Relaxed surfaces of Hf5C4N (R-3m)

Miller indices refer to the conventional cell with roughly a = 3.3 Å, c = 39.9 Å. A slab's termination, or an adsorbate's site, needn't be the most stable one. Unless it was free, the lattice is the bulk crystal's, which may come from another functional.

A (1 0 -1 10) slab (20 C, 25 Hf and 5 N atoms), relaxed in r2SCAN:
50
Lattice="3.2705 0 0 0 16.3305 0 0 0 24.3152" pbc="T T F"
C 0 0.007 7.506
C 0 3.326 7.513
C 0 13.031 7.525
Hf 1.635 1.636 7.604
Hf 1.635 4.881 7.642
N 0 6.567 7.619
C 0 9.731 7.594
Hf 1.635 11.443 7.633
Hf 1.635 14.704 7.607
Hf 1.635 8.185 7.699
C 1.635 1.65 9.813
C 1.635 4.939 9.813
N 1.635 8.166 9.823
C 1.635 14.697 9.819
Hf 0 0.007 9.856
Hf 0 3.248 9.877
Hf 0 6.486 9.903
Hf 0 9.852 9.884
C 1.635 11.4 9.856
Hf 0 13.093 9.861
C 0 6.577 12.15
Hf 1.635 11.47 12.142
Hf 1.635 14.72 12.139
Hf 1.635 1.637 12.158
C 0 3.277 12.161
Hf 1.635 4.885 12.176
Hf 1.635 8.136 12.173
N 0 9.803 12.158
C 0 13.029 12.166
C 0 16.328 12.155
Hf 0 0.027 14.438
Hf 0 9.753 14.432
Hf 0 13.119 14.412
C 1.635 1.625 14.502
Hf 0 3.268 14.459
C 1.635 4.908 14.496
Hf 0 6.513 14.454
C 1.635 8.206 14.459
N 1.635 11.44 14.492
C 1.635 14.666 14.503
Hf 1.635 11.42 16.616
Hf 1.635 1.639 16.711
Hf 1.635 4.901 16.709
Hf 1.635 8.162 16.683
C 0 9.874 16.722
N 0 13.038 16.696
Hf 1.635 14.725 16.673
C 0 3.268 16.81
C 0 6.574 16.79
C 0 16.279 16.802
